Relaxed structures from a DFT study of interstitial Cu at the 30° Shockley partial in Si (Fd-3m)

They can include metastable forms and reference structures, such as a clean host or a free molecule. Learned potentials proposed many of the starting structures, and made any amorphous part.

The defect in the dipole's cell (CuSi576, charge +1), relaxed in r2SCAN:
577
Lattice="20.5541 -18.8822 0.9265 19.5229 18.8822 -0.7957 0 0 15.3992" pbc="T T T"
Si 11.995 9.027 -0.316
Si 27.566 9.832 -0.264
Si 25.38 6.674 -0.173
Si 25.363 9.024 -0.183
Si 14.235 9.808 -0.201
Si 14.262 12.175 -0.179
Si 16.552 3.532 -0.084
Si 23.226 3.533 -0.069
Si 16.501 5.888 -0.15
Si 23.171 5.885 -0.124
Si 18.726 6.668 -0.122
Si 18.708 9.024 -0.137
Si 20.931 9.807 -0.133
Si 20.94 12.164 -0.104
Si 16.503 12.951 -0.114
Si 23.159 12.95 -0.13
Si 23.194 15.306 -0.064
Si 21.019 2.741 -0.045
Si 16.562 15.31 -0.039
Si 18.803 16.106 -0.015
Si 12.38 -0.409 0.141
Si 18.914 -0.397 0.083
Si 14.553 0.39 0.068
Si 21.119 0.388 0.063
Si 12.423 -2.776 0.266
Si 25.76 -2.757 0.256
Si 28.089 -6.666 0.407
Si 10.29 -6.031 0.436
Si 10.285 -3.723 0.437
Si 30.327 -5.851 0.51
Si 30.342 -3.461 0.469
Si 8.049 -6.719 0.556
Si 5.877 -2.771 0.672
Si 32.608 -2.721 0.833
Si 5.952 -0.391 0.85
Si 3.787 0.41 0.942
Si 39.554 -0.409 1.068
Si 37.364 0.398 1.121
Si 4.065 2.764 1.164
Si 6.333 3.529 1.244
Si 32.822 -0.378 1.277
Si 6.378 5.893 1.32
Si 33.124 3.613 1.435
Si 33.138 5.953 1.484
Si 8.627 6.645 1.52
Si 28.695 6.736 1.621
Si 28.689 9.073 1.634
Si 10.878 9.835 1.582
Si 9.186 -0.622 1.717
Si 10.951 2.694 1.681
Si 30.913 2.884 1.663
Si 13.138 5.879 1.682
Si 26.505 5.9 1.738
Si 15.359 9.029 1.738
Si 13.175 3.516 1.763
Si 26.545 3.545 1.815
Si 19.843 5.881 1.812
Si 15.369 6.667 1.76
Si 22.059 6.666 1.802
Si 22.038 9.018 1.789
Si 17.591 9.809 1.785
Si 24.254 9.802 1.752
Si 17.609 12.168 1.814
Si 24.255 12.15 1.776
Si 19.838 12.953 1.831
Si 24.477 0.392 1.946
Si 17.681 2.744 1.864
Si 24.347 2.745 1.855
Si 19.898 3.527 1.87
Si 19.888 15.31 1.903
Si 22.113 16.107 1.885
Si 15.597 -0.398 2.042
Si 22.271 -0.404 1.977
Si 28.827 -0.4 1.973
Si 11.247 0.369 2.038
Si 17.803 0.392 2.005
Si 17.97 -16.116 2.099
Si 20.195 -15.319 2.08
Si 20.178 -3.536 2.114
Si 15.727 -2.752 2.129
Si 22.396 -2.755 2.121
Si 20.242 -12.962 2.152
Si 15.827 -12.153 2.205
Si 22.472 -12.179 2.168
Si 15.825 -9.804 2.231
Si 22.488 -9.82 2.198
Si 18.041 -9.024 2.193
Si 24.72 -9.043 2.246
Si 18.017 -6.671 2.181
Si 24.708 -6.681 2.225
Si 13.573 -5.901 2.244
Si 20.235 -5.89 2.171
Si 13.528 -3.549 2.193
Si 26.901 -3.534 2.226
Si 30.888 0.61 2.248
Si 26.94 -5.897 2.304
Si 9.17 -2.882 2.329
Si 29.128 -2.724 2.318
Si 29.202 -9.855 2.405
Si 11.391 -9.057 2.351
Si 11.377 -6.719 2.372
Si 31.455 -6.666 2.469
Si 6.942 -5.952 2.501
Si 6.961 -3.615 2.547
Si 33.703 -5.909 2.664
Si 33.75 -3.544 2.742
Si 7.256 0.366 2.698
Si 36.016 -2.775 2.819
Si 2.717 -0.406 2.861
Si 0.526 0.399 2.913
Si 36.291 -0.419 3.037
Si 34.127 0.386 3.128
Si 7.478 2.706 3.152
Si 34.202 2.765 3.313
Si 32.032 6.723 3.426
Si 9.749 3.432 3.538
Si 9.754 5.824 3.479
Si 29.793 6.031 3.546
Si 11.995 9.027 3.536
Si 29.786 3.722 3.554
Si 11.99 6.647 3.58
Si 27.581 9.819 3.588
Si 14.319 2.736 3.729
Si 27.655 2.765 3.731
Si 16.496 5.884 3.701
Si 23.182 5.884 3.724
Si 18.722 6.666 3.729
Si 25.393 6.676 3.674
Si 18.708 9.023 3.712
Si 25.369 9.027 3.665
Si 14.233 9.812 3.652
Si 20.931 9.808 3.717
Si 14.255 12.182 3.677
Si 20.946 12.165 3.744
Si 16.497 12.953 3.742
Si 23.168 12.952 3.718
Si 21.027 2.742 3.803
Si 16.545 3.526 3.768
Si 23.234 3.53 3.78
Si 16.55 15.313 3.82
Si 23.216 15.309 3.781
Si 18.789 16.106 3.841
Si 18.957 -0.396 3.92
Si 25.521 -0.405 3.918
Si 14.44 0.387 3.95
Si 21.162 0.389 3.901
Si 27.69 0.398 3.858
Si 21.278 -16.116 3.998
Si 16.887 -15.312 4.045
Si 23.52 -15.322 4.023
Si 19.058 -2.749 4.029
Si 12.227 -0.427 4.048
Si 16.921 -12.955 4.112
Si 23.577 -12.963 4.097
Si 19.14 -12.17 4.085
Si 19.147 -9.814 4.115
Si 21.371 -9.034 4.119
Si 21.351 -6.677 4.105
Si 16.905 -5.89 4.106
Si 23.577 -5.901 4.134
Si 16.85 -3.538 4.053
Si 23.524 -3.545 4.069
Si 12.417 -2.772 4.124
Si 25.743 -2.751 4.111
Si 25.819 -12.189 4.162
Si 12.512 -9.828 4.246
Si 25.845 -9.822 4.184
Si 14.717 -9.025 4.165
Si 14.695 -6.676 4.157
Si 28.085 -9.044 4.301
Si 28.093 -6.664 4.255
Si 10.246 -5.91 4.294
Si 10.226 -3.55 4.301
Si 30.35 -3.462 4.301
Si 8.046 -6.718 4.409
Si 30.333 -5.849 4.355
Si 5.918 -2.79 4.514
Si 6.132 -0.429 4.637
Si 32.632 -2.738 4.661
Si 3.924 0.392 4.746
Si 30.934 0.613 4.721
Si 32.985 -0.406 5.022
Si 39.492 -0.408 4.957
Si 37.299 0.397 5.022
Si 4.085 2.756 5.003
Si 6.348 3.519 5.078
Si 6.387 5.887 5.161
Si 33.138 3.618 5.257
Si 33.144 5.955 5.326
Si 30.941 2.865 5.374
Si 8.632 6.644 5.365
Si 10.877 9.838 5.432
Si 10.923 2.681 5.546
Si 13.129 5.868 5.535
Si 28.696 6.728 5.506
Si 28.69 9.065 5.505
Si 13.16 3.501 5.617
Si 26.539 3.55 5.648
Si 26.501 5.902 5.596
Si 15.362 6.66 5.61
Si 22.062 6.665 5.648
Si 15.357 9.023 5.586
Si 22.038 9.017 5.637
Si 17.591 9.804 5.634
Si 24.253 9.798 5.601
Si 24.251 12.147 5.631
Si 28.992 -0.363 5.7
Si 17.686 2.745 5.71
Si 24.343 2.744 5.713
Si 19.901 3.528 5.717
Si 19.846 5.882 5.659
Si 17.613 12.164 5.661
Si 19.842 12.952 5.677
Si 19.896 15.309 5.745
Si 22.123 16.108 5.725
Si 15.633 -0.399 5.847
Si 17.83 0.393 5.825
Si 24.44 0.391 5.836
Si 20.184 -15.318 5.936
Si 22.245 -0.404 5.858
Si 17.956 -16.116 5.956
Si 20.238 -12.96 6.004
Si 22.468 -12.174 6.021
Si 22.488 -9.814 6.048
Si 18.041 -9.023 6.045
Si 18.015 -6.671 6.034
Si 20.232 -5.891 6.024
Si 13.535 -3.553 6.041
Si 20.175 -3.537 5.967
Si 15.732 -2.753 5.971
Si 22.391 -2.756 5.974
Si 11.09 0.349 5.988
Si 15.831 -12.151 6.05
Si 15.826 -9.802 6.081
Si 24.722 -9.036 6.097
Si 24.716 -6.673 6.073
Si 13.578 -5.905 6.086
Si 26.951 -5.883 6.149
Si 26.919 -3.515 6.068
Si 29.156 -2.695 6.143
Si 11.39 -9.063 6.175
Si 11.381 -6.726 6.173
Si 29.203 -9.855 6.253
Si 31.449 -6.661 6.321
Si 9.144 -2.871 6.307
Si 6.936 -5.955 6.356
Si 6.943 -3.619 6.426
Si 33.693 -5.9 6.522
Si 33.734 -3.531 6.606
Si 35.996 -2.766 6.679
Si 2.778 -0.405 6.657
Si 0.585 0.399 6.722
Si 7.091 0.395 6.652
Si 36.153 -0.402 6.933
Si 9.142 -0.619 6.962
Si 33.946 0.424 7.037
Si 7.449 2.724 7.022
Si 34.163 2.785 7.166
Si 9.747 5.829 7.332
Si 32.033 6.723 7.271
Si 9.733 3.441 7.394
Si 29.848 3.554 7.373
Si 29.834 5.914 7.383
Si 11.986 6.647 7.43
Si 11.995 9.027 7.383
Si 27.567 9.829 7.434
Si 16.501 5.888 7.55
Si 25.382 6.673 7.525
Si 25.364 9.022 7.517
Si 14.234 9.808 7.499
Si 14.261 12.176 7.52
Si 27.845 0.42 7.632
Si 14.332 2.737 7.575
Si 27.662 2.766 7.562
Si 16.552 3.532 7.616
Si 23.226 3.531 7.629
Si 23.173 5.884 7.576
Si 18.727 6.667 7.578
Si 18.708 9.024 7.563
Si 20.931 9.807 7.567
Si 20.94 12.163 7.596
Si 23.159 12.95 7.569
Si 16.503 12.952 7.585
Si 23.194 15.306 7.635
Si 25.635 -0.4 7.73
Si 21.019 2.74 7.655
Si 16.561 15.311 7.659
Si 18.803 16.106 7.684
Si 21.291 -16.116 7.839
Si 12.38 -0.41 7.84
Si 18.915 -0.398 7.783
Si 14.553 0.39 7.768
Si 21.119 0.387 7.762
Si 16.866 -15.315 7.9
Si 23.531 -15.324 7.862
Si 23.583 -12.964 7.94
Si 19.135 -12.172 7.937
Si 16.841 -3.536 7.905
Si 23.532 -3.538 7.915
Si 19.05 -2.75 7.88
Si 16.912 -12.957 7.963
Si 25.825 -12.195 8.006
Si 19.148 -9.815 7.965
Si 25.847 -9.826 8.031
Si 14.71 -9.029 8.015
Si 21.372 -9.032 7.97
Si 14.684 -6.679 8.009
Si 21.356 -6.675 7.954
Si 16.895 -5.889 7.958
Si 23.583 -5.895 7.982
Si 12.423 -2.777 7.966
Si 25.758 -2.749 7.954
Si 12.497 -9.814 8.095
Si 28.085 -9.044 8.15
Si 28.09 -6.663 8.104
Si 10.29 -6.032 8.136
Si 10.285 -3.724 8.136
Si 30.332 -3.448 8.15
Si 30.325 -5.84 8.207
Si 8.049 -6.722 8.255
Si 5.877 -2.771 8.371
Si 32.6 -2.718 8.531
Si 5.951 -0.39 8.549
Si 3.787 0.41 8.641
Si 39.552 -0.408 8.767
Si 37.361 0.398 8.818
Si 4.065 2.764 8.863
Si 6.333 3.529 8.944
Si 32.823 -0.375 8.978
Si 6.378 5.894 9.02
Si 33.122 3.615 9.133
Si 33.139 5.953 9.177
Si 8.627 6.646 9.219
Si 30.911 2.887 9.342
Si 28.699 6.725 9.302
Si 28.69 9.063 9.33
Si 10.878 9.836 9.28
Si 9.186 -0.622 9.417
Si 10.951 2.694 9.381
Si 13.138 5.879 9.381
Si 26.506 5.901 9.438
Si 15.359 9.029 9.437
Si 13.175 3.516 9.462
Si 26.546 3.547 9.488
Si 19.843 5.881 9.512
Si 15.369 6.667 9.459
Si 22.06 6.666 9.5
Si 22.039 9.018 9.488
Si 17.591 9.809 9.484
Si 24.254 9.801 9.451
Si 24.255 12.15 9.476
Si 17.609 12.168 9.513
Si 19.838 12.953 9.53
Si 28.828 -0.387 9.638
Si 24.479 0.391 9.635
Si 17.681 2.744 9.564
Si 24.35 2.745 9.554
Si 19.898 3.527 9.569
Si 19.888 15.31 9.602
Si 22.113 16.107 9.584
Si 15.597 -0.399 9.742
Si 22.273 -0.402 9.678
Si 11.247 0.369 9.737
Si 17.802 0.392 9.704
Si 17.969 -16.115 9.794
Si 20.194 -15.318 9.778
Si 20.179 -3.535 9.814
Si 15.727 -2.752 9.828
Si 22.397 -2.754 9.819
Si 20.243 -12.961 9.85
Si 15.827 -12.153 9.903
Si 22.472 -12.178 9.868
Si 15.825 -9.804 9.929
Si 22.488 -9.819 9.897
Si 18.041 -9.023 9.892
Si 24.721 -9.042 9.945
Si 18.017 -6.671 9.88
Si 24.71 -6.68 9.923
Si 13.572 -5.902 9.943
Si 20.235 -5.889 9.87
Si 13.528 -3.55 9.892
Si 26.903 -3.532 9.919
Si 30.881 0.625 9.923
Si 11.39 -9.06 10.048
Si 26.941 -5.895 10.002
Si 9.17 -2.882 10.028
Si 29.127 -2.712 10.006
Si 29.202 -9.854 10.103
Si 11.377 -6.722 10.071
Si 31.454 -6.664 10.163
Si 6.942 -5.952 10.199
Si 6.961 -3.614 10.246
Si 33.702 -5.908 10.363
Si 33.747 -3.543 10.438
Si 7.256 0.366 10.398
Si 36.015 -2.775 10.518
Si 2.716 -0.406 10.56
Si 0.526 0.399 10.612
Si 36.291 -0.42 10.737
Si 34.128 0.386 10.826
Si 7.478 2.706 10.852
Si 34.211 2.765 11.002
Si 32.034 6.722 11.12
Si 9.749 3.433 11.237
Si 29.777 3.729 11.225
Si 9.754 5.824 11.178
Si 29.791 6.038 11.236
Si 11.995 9.028 11.234
Si 11.99 6.647 11.279
Si 27.58 9.82 11.28
Si 14.319 2.737 11.429
Si 27.649 2.774 11.419
Si 16.496 5.884 11.401
Si 23.182 5.885 11.423
Si 18.722 6.666 11.428
Si 25.391 6.677 11.37
Si 18.708 9.023 11.412
Si 25.369 9.028 11.365
Si 14.233 9.812 11.351
Si 20.931 9.808 11.416
Si 14.256 12.181 11.375
Si 20.946 12.165 11.443
Si 16.497 12.953 11.441
Si 23.168 12.952 11.417
Si 27.687 0.409 11.523
Si 21.027 2.742 11.503
Si 16.545 3.526 11.468
Si 23.235 3.532 11.475
Si 16.55 15.312 11.518
Si 23.216 15.309 11.48
Si 18.789 16.106 11.54
Si 18.955 -0.396 11.619
Si 25.52 -0.406 11.609
Si 14.44 0.387 11.649
Si 21.159 0.39 11.597
Si 21.277 -16.116 11.696
Si 16.893 -15.31 11.743
Si 23.52 -15.322 11.722
Si 19.058 -2.749 11.728
Si 12.227 -0.427 11.747
Si 16.923 -12.954 11.809
Si 23.577 -12.963 11.796
Si 19.142 -12.17 11.784
Si 19.148 -9.813 11.814
Si 21.372 -9.033 11.819
Si 21.351 -6.677 11.804
Si 16.905 -5.89 11.805
Si 23.578 -5.9 11.832
Si 16.85 -3.537 11.753
Si 23.524 -3.544 11.767
Si 12.417 -2.772 11.823
Si 25.746 -2.753 11.806
Si 25.819 -12.189 11.862
Si 12.512 -9.828 11.944
Si 25.845 -9.822 11.883
Si 14.717 -9.024 11.864
Si 14.695 -6.676 11.856
Si 28.085 -9.045 12
Si 28.094 -6.665 11.952
Si 10.246 -5.91 11.992
Si 10.226 -3.55 12
Si 30.351 -3.463 11.99
Si 8.046 -6.718 12.106
Si 30.334 -5.851 12.051
Si 5.918 -2.79 12.213
Si 6.132 -0.429 12.336
Si 32.633 -2.739 12.362
Si 3.924 0.392 12.445
Si 30.954 0.605 12.389
Si 33 -0.407 12.729
Si 39.493 -0.408 12.657
Si 37.3 0.396 12.721
Si 4.084 2.756 12.703
Si 6.347 3.519 12.777
Si 6.386 5.887 12.861
Si 30.97 2.923 13.038
Si 33.179 3.622 12.963
Si 33.151 5.961 13.02
Si 8.632 6.644 13.064
Si 10.877 9.838 13.131
Si 10.923 2.681 13.246
Si 13.128 5.868 13.235
Si 28.685 6.743 13.185
Si 28.688 9.078 13.202
Si 28.966 -0.446 13.347
Si 13.159 3.501 13.317
Si 26.54 3.551 13.342
Si 26.496 5.905 13.296
Si 15.362 6.66 13.31
Si 22.062 6.665 13.347
Si 15.357 9.023 13.286
Si 22.038 9.018 13.336
Si 17.591 9.804 13.333
Si 24.253 9.799 13.3
Si 24.25 12.148 13.33
Si 17.685 2.746 13.41
Si 24.342 2.75 13.412
Si 19.901 3.528 13.416
Si 19.845 5.882 13.359
Si 17.613 12.163 13.36
Si 19.842 12.951 13.376
Si 19.896 15.309 13.444
Si 22.123 16.108 13.424
Si 15.633 -0.399 13.547
Si 17.829 0.394 13.525
Si 24.432 0.396 13.52
Si 20.186 -15.318 13.636
Si 22.24 -0.405 13.555
Si 17.959 -16.117 13.654
Si 20.238 -12.96 13.704
Si 22.468 -12.174 13.721
Si 15.837 -12.147 13.748
Si 22.487 -9.815 13.748
Si 18.044 -9.022 13.744
Si 18.016 -6.67 13.734
Si 20.233 -5.89 13.723
Si 13.535 -3.552 13.741
Si 20.175 -3.537 13.666
Si 15.733 -2.752 13.67
Si 22.391 -2.756 13.672
Si 11.09 0.349 13.687
Si 15.828 -9.799 13.779
Si 24.722 -9.038 13.796
Si 24.714 -6.675 13.772
Si 13.579 -5.904 13.785
Si 26.95 -5.892 13.849
Si 26.913 -3.526 13.766
Si 11.391 -9.06 13.872
Si 11.381 -6.724 13.872
Si 29.164 -2.748 13.859
Si 29.203 -9.856 13.952
Si 31.45 -6.662 14.02
Si 9.144 -2.871 14.006
Si 6.936 -5.955 14.054
Si 6.943 -3.619 14.125
Si 33.694 -5.902 14.221
Si 33.736 -3.534 14.305
Si 35.998 -2.768 14.378
Si 2.778 -0.405 14.357
Si 0.585 0.399 14.422
Si 7.09 0.395 14.351
Cu 29.847 1.396 14.489
Si 36.16 -0.404 14.634
Si 9.142 -0.619 14.661
Si 33.953 0.419 14.743
Si 7.449 2.724 14.722
Si 34.175 2.778 14.878
Si 9.747 5.829 15.032
Si 32.055 6.737 14.971
Si 9.733 3.441 15.093
Si 29.84 3.658 15.124
Si 29.835 6.002 15.077
Si 11.986 6.647 15.13
Si 14.332 2.737 15.275
Si 27.651 2.779 15.271
Si 25.596 -0.41 15.42
Si 27.816 0.388 15.375
Si 21.291 -16.116 15.54
Si 16.874 -15.315 15.601
Si 23.531 -15.324 15.562
Si 23.583 -12.965 15.64
Si 19.136 -12.172 15.637
Si 16.842 -3.534 15.605
Si 23.529 -3.538 15.615
Si 19.05 -2.749 15.58
Si 16.913 -12.957 15.664
Si 25.825 -12.195 15.706
Si 19.148 -9.814 15.665
Si 25.846 -9.827 15.731
Si 14.716 -9.023 15.715
Si 21.373 -9.032 15.67
Si 14.686 -6.675 15.709
Si 21.355 -6.675 15.653
Si 16.897 -5.887 15.657
Si 23.583 -5.897 15.682
Si 12.501 -9.8 15.795
Si 28.085 -9.046 15.85
